Relaxed structures: P63/mmc Zr3Al3C5(0001) on Cmcm CaAg(111)

7 cells of Zr3Al3C5(0001) on 2 of CaAg(111), with [1-100] along [1-10]; the film is strained by +4.5% and +1.5% in the plane and −1.5% along its normal. The learned potential PET-MAD placed the film on the substrate, for up to three pairs of terminations. DFT then relaxed up to 6 Å on each side of the interface, with the rest of the substrate held and the rest of the film rigid, and the same atoms of each slab alone.

The interface (16 Ag, 21 Al, 35 C, 16 Ca and 21 Zr atoms), relaxed in r2SCAN+rVV10:
109
Lattice="5.9788 0 0 2.6487 12.0213 0 0 0 36" pbc="T T F"
Ag 3.152 2.892 6.555
Ag 4.477 8.902 6.555
Ca 1.782 0.037 6.674
Ca 3.107 6.047 6.674
Ca 6.147 3.577 7.255
Ca 7.471 9.587 7.255
Ag 4.776 0.748 7.423
Ag 6.1 6.758 7.423
Ag 4.511 5.327 9.333
Ag 5.836 11.338 9.333
Ca 3.138 2.489 9.545
Ca 4.463 8.499 9.545
Ca 0.177 0.023 10.156
Ca 1.501 6.033 10.156
Ag 6.12 3.192 10.367
Ag 7.444 9.202 10.367
Ca 5.92 11.106 12.375
Ag 4.689 1.898 12.475
Ca 4.585 5.08 12.464
Ag 6.024 7.936 12.558
Ca 3.042 8.498 12.79
Ca 1.685 2.536 12.939
Ag 1.561 5.727 13.468
Ag 2.917 11.75 13.463
Ag 7.214 9.644 14.781
Ag 5.681 3.643 14.89
Ca 4.117 0.801 15.612
Ag 2.859 7.448 15.587
Ca 4.336 10.171 15.688
Ag 1.133 1.321 15.771
Ca 5.787 6.677 15.956
Ca 2.74 4.467 16.056
Al 7.557 9.927 17.668
C 6.808 4.772 17.924
C 3.761 6.417 17.882
C 6.607 8.177 17.908
C 6.511 11.638 17.912
C 0.796 1.303 18.037
C 3.753 3.019 17.955
C 3.566 9.924 17.966
Al 1.754 2.996 18.244
Al 4.827 4.688 18.157
Al 1.762 6.527 18.209
Al 4.61 8.234 18.21
Al 4.527 11.67 18.221
Al 4.819 1.349 18.307
Al 6.661 8.275 19.927
Al 6.561 11.519 19.938
Al 0.841 1.293 20.032
Al 3.77 3.05 19.991
Al 6.761 4.783 19.973
Al 3.737 6.448 19.959
Al 3.489 9.916 19.955
C 1.731 6.517 20.527
C 4.641 8.209 20.528
C 4.811 1.307 20.56
C 1.786 3.053 20.58
C 4.765 4.759 20.564
C 4.546 11.611 20.577
C 7.568 9.91 20.733
Zr 2.848 1.279 22.191
Zr 5.786 3.021 22.198
Zr 2.749 4.734 22.206
Zr 5.685 6.462 22.188
Zr 2.629 8.181 22.189
Zr 5.585 9.882 22.185
Zr 8.514 11.579 22.209
C 0.848 1.307 23.392
C 3.789 3.024 23.392
C 6.73 4.741 23.392
C 3.692 6.459 23.392
C 6.633 8.176 23.392
C 3.594 9.893 23.392
C 6.535 11.611 23.392
Zr 4.834 1.31 24.757
Zr 1.796 3.027 24.757
Zr 4.737 4.744 24.757
Zr 1.699 6.462 24.757
Zr 4.639 8.179 24.757
Zr 7.58 9.896 24.757
Zr 4.542 11.614 24.757
C 2.842 1.309 26.143
C 5.783 3.027 26.143
C 2.745 4.744 26.143
C 5.685 6.461 26.143
C 2.647 8.179 26.143
C 5.588 9.896 26.143
C 8.529 11.613 26.143
Zr 0.85 1.319 27.312
Zr 3.791 3.036 27.312
Zr 6.732 4.753 27.312
Zr 3.694 6.471 27.312
Zr 6.634 8.188 27.312
Zr 3.596 9.905 27.312
Zr 6.537 11.623 27.312
C 4.83 1.282 29.1
C 1.792 2.999 29.1
C 4.733 4.716 29.1
C 1.695 6.434 29.1
C 4.636 8.151 29.1
C 7.576 9.868 29.1
C 4.538 11.586 29.1
Al 2.841 1.294 29.489
Al 5.782 3.011 29.489
Al 2.744 4.728 29.489
Al 5.685 6.446 29.489
Al 2.646 8.163 29.489
Al 5.587 9.88 29.489
Al 8.528 11.598 29.489

The strained slab of P63/mmc Zr3Al3C5(0001) alone (21 Al, 35 C and 21 Zr atoms), relaxed in r2SCAN+rVV10:
77
Lattice="5.9788 0 0 2.6487 12.0213 0 0 0 25.6" pbc="T T F"
Al 4.838 1.345 6.914
Al 1.8 3.062 6.914
Al 4.741 4.779 6.914
Al 1.703 6.497 6.914
Al 4.644 8.214 6.914
Al 7.585 9.932 6.914
Al 4.547 11.649 6.914
C 0.849 1.316 7.075
C 3.79 3.033 7.075
C 6.73 4.751 7.075
C 3.693 6.468 7.075
C 6.633 8.185 7.075
C 3.595 9.902 7.075
C 6.536 11.62 7.075
Al 0.852 1.33 9.039
Al 3.792 3.048 9.039
Al 6.733 4.765 9.039
Al 3.695 6.482 9.039
Al 6.636 8.2 9.039
Al 3.598 9.917 9.039
Al 6.539 11.634 9.039
C 4.838 1.321 9.905
C 1.8 3.039 9.905
C 4.741 4.756 9.905
C 1.703 6.473 9.905
C 4.644 8.191 9.905
C 7.584 9.908 9.905
C 4.546 11.625 9.905
Zr 2.844 1.306 11.313
Zr 5.785 3.023 11.313
Zr 2.746 4.74 11.313
Zr 5.687 6.458 11.313
Zr 2.649 8.175 11.313
Zr 5.59 9.892 11.313
Zr 8.53 11.61 11.313
C 0.853 1.312 12.598
C 3.793 3.029 12.598
C 6.734 4.746 12.598
C 3.696 6.464 12.598
C 6.637 8.181 12.598
C 3.599 9.898 12.598
C 6.54 11.616 12.598
Zr 4.838 1.315 13.964
Zr 1.8 3.032 13.964
Zr 4.741 4.75 13.964
Zr 1.703 6.467 13.964
Zr 4.644 8.184 13.964
Zr 7.584 9.902 13.964
Zr 4.546 11.619 13.964
C 2.846 1.314 15.35
C 5.787 3.032 15.35
C 2.749 4.749 15.35
C 5.69 6.466 15.35
C 2.651 8.184 15.35
C 5.592 9.901 15.35
C 8.533 11.618 15.35
Zr 0.854 1.324 16.518
Zr 3.795 3.041 16.518
Zr 6.736 4.759 16.518
Zr 3.698 6.476 16.518
Zr 6.638 8.193 16.518
Zr 3.6 9.911 16.518
Zr 6.541 11.628 16.518
C 4.835 1.287 18.306
C 1.796 3.004 18.306
C 4.737 4.722 18.306
C 1.699 6.439 18.306
C 4.64 8.156 18.306
C 7.581 9.874 18.306
C 4.542 11.591 18.306
Al 2.845 1.299 18.695
Al 5.786 3.016 18.695
Al 2.748 4.733 18.695
Al 5.689 6.451 18.695
Al 2.651 8.168 18.695
Al 5.591 9.885 18.695
Al 8.532 11.603 18.695

The interface (16 Ag, 21 Al, 35 C, 16 Ca and 21 Zr atoms), relaxed in r2SCAN+rVV10:
109
Lattice="5.9788 0 0 2.6487 12.0213 0 0 0 38.4" pbc="T T F"
Ag 3.152 2.892 7.445
Ag 4.477 8.902 7.445
Ca 1.782 0.037 7.565
Ca 3.107 6.047 7.565
Ca 6.147 3.577 8.146
Ca 7.471 9.587 8.146
Ag 4.776 0.748 8.314
Ag 6.1 6.758 8.314
Ag 4.511 5.327 10.224
Ag 5.836 11.338 10.224
Ca 3.138 2.489 10.435
Ca 4.463 8.499 10.435
Ca 0.177 0.023 11.047
Ca 1.501 6.033 11.047
Ag 6.12 3.192 11.258
Ag 7.444 9.202 11.258
Ag 4.459 1.746 13.177
Ag 5.939 7.736 13.176
Ca 4.506 4.91 13.282
Ca 5.785 10.861 13.412
Ca 1.423 2.411 14.013
Ag 2.679 11.593 14.038
Ag 1.499 5.53 14.071
Ca 2.943 8.439 14.13
Ag 5.943 4.356 16.169
Ca 4.25 1.397 16.343
Ca 6.267 7.292 16.313
Ca 3.13 4.959 16.686
Ca 3.823 11.27 16.717
Ag 6.832 10.249 16.999
Ag 1.352 2.288 17.115
Ag 3.338 8.226 17.186
Al 5.76 4.816 18.954
Al 5.911 1.34 19.107
Al 2.841 3.029 19.116
Al 2.659 6.619 19.139
Al 5.588 8.351 19.102
Al 5.686 11.66 19.087
Al 2.554 9.928 19.153
C 3.725 4.836 19.639
C 6.646 6.578 19.735
C 3.619 11.631 19.718
C 3.927 1.362 19.812
C 0.839 3.078 19.88
C 3.637 8.272 19.917
C 6.603 9.961 19.964
Zr 4.862 3.048 21.33
Zr 1.76 4.765 21.322
Zr 4.707 6.514 21.32
Zr 1.886 1.362 21.355
Zr 7.636 8.241 21.381
Zr 4.624 9.949 21.369
Zr 7.548 11.651 21.384
C 5.87 1.365 22.593
C 2.826 3.079 22.578
C 5.764 4.794 22.562
C 2.72 6.499 22.585
C 5.647 8.216 22.601
C 2.62 9.95 22.618
C 5.573 11.674 22.603
Zr 3.766 4.789 23.94
Zr 3.868 1.365 23.963
Zr 0.834 3.074 23.964
Zr 6.707 6.5 23.953
Zr 3.67 8.217 23.963
Zr 6.611 9.94 23.981
Zr 3.574 11.663 23.963
C 1.874 1.348 25.337
C 4.814 3.065 25.337
C 1.776 4.782 25.337
C 4.717 6.5 25.337
C 7.658 8.217 25.337
C 4.62 9.934 25.337
C 7.56 11.652 25.337
Zr 5.862 1.356 26.563
Zr 2.824 3.073 26.563
Zr 5.765 4.79 26.563
Zr 2.727 6.508 26.563
Zr 5.667 8.225 26.563
Zr 2.629 9.943 26.563
Zr 5.57 11.66 26.563
C 3.866 1.341 27.98
C 0.828 3.058 27.98
C 3.769 4.776 27.98
C 6.709 6.493 27.98
C 3.671 8.21 27.98
C 6.612 9.928 27.98
C 3.574 11.645 27.98
Al 1.874 1.34 28.837
Al 4.815 3.057 28.837
Al 1.777 4.774 28.837
Al 4.717 6.492 28.837
Al 7.658 8.209 28.837
Al 4.62 9.926 28.837
Al 7.561 11.644 28.837
C 1.872 1.343 30.801
C 4.812 3.06 30.801
C 1.774 4.778 30.801
C 4.715 6.495 30.801
C 7.656 8.212 30.801
C 4.618 9.93 30.801
C 7.558 11.647 30.801
Al 3.862 1.324 30.968
Al 0.824 3.041 30.968
Al 3.764 4.758 30.968
Al 6.705 6.476 30.968
Al 3.667 8.193 30.968
Al 6.608 9.911 30.968
Al 3.57 11.628 30.968

The strained slab of P63/mmc Zr3Al3C5(0001) alone (21 Al, 35 C and 21 Zr atoms), relaxed in r2SCAN+rVV10:
77
Lattice="5.9788 0 0 2.6487 12.0213 0 0 0 25.6" pbc="T T F"
Al 5.869 1.384 6.915
Al 2.83 3.102 6.915
Al 5.77 4.819 6.915
Al 2.733 6.537 6.915
Al 5.674 8.253 6.915
Al 2.634 9.971 6.915
Al 5.576 11.689 6.915
C 3.877 1.395 7.361
C 0.838 3.113 7.362
C 3.779 4.829 7.362
C 6.721 6.546 7.362
C 3.683 8.265 7.361
C 6.622 9.982 7.362
C 3.585 11.698 7.362
Zr 1.88 1.353 9.116
Zr 4.821 3.071 9.117
Zr 1.783 4.788 9.117
Zr 4.724 6.505 9.116
Zr 7.664 8.223 9.116
Zr 4.627 9.94 9.117
Zr 7.567 11.657 9.116
C 5.867 1.364 10.279
C 2.829 3.081 10.279
C 5.769 4.798 10.279
C 2.731 6.516 10.279
C 5.672 8.233 10.279
C 2.634 9.95 10.279
C 5.575 11.668 10.279
Zr 3.874 1.361 11.667
Zr 0.836 3.079 11.667
Zr 3.776 4.796 11.667
Zr 6.717 6.513 11.667
Zr 3.679 8.231 11.667
Zr 6.62 9.948 11.667
Zr 3.582 11.665 11.667
C 1.88 1.355 13.038
C 4.821 3.072 13.038
C 1.783 4.789 13.038
C 4.723 6.507 13.038
C 7.664 8.224 13.038
C 4.626 9.941 13.038
C 7.567 11.659 13.038
Zr 5.868 1.363 14.264
Zr 2.83 3.08 14.264
Zr 5.771 4.798 14.264
Zr 2.733 6.515 14.264
Zr 5.674 8.232 14.264
Zr 2.636 9.95 14.264
Zr 5.576 11.667 14.264
C 3.873 1.348 15.681
C 0.834 3.065 15.681
C 3.775 4.783 15.681
C 6.716 6.5 15.681
C 3.678 8.217 15.681
C 6.619 9.935 15.681
C 3.58 11.652 15.681
Al 1.88 1.347 16.538
Al 4.821 3.064 16.538
Al 1.783 4.781 16.538
Al 4.724 6.499 16.538
Al 7.665 8.216 16.538
Al 4.627 9.933 16.538
Al 7.567 11.651 16.538
C 1.878 1.35 18.502
C 4.819 3.067 18.502
C 1.781 4.785 18.502
C 4.721 6.502 18.502
C 7.662 8.219 18.502
C 4.624 9.937 18.502
C 7.565 11.654 18.502
Al 3.868 1.331 18.669
Al 0.83 3.048 18.669
Al 3.771 4.766 18.669
Al 6.711 6.483 18.669
Al 3.673 8.2 18.669
Al 6.614 9.918 18.669
Al 3.576 11.635 18.669
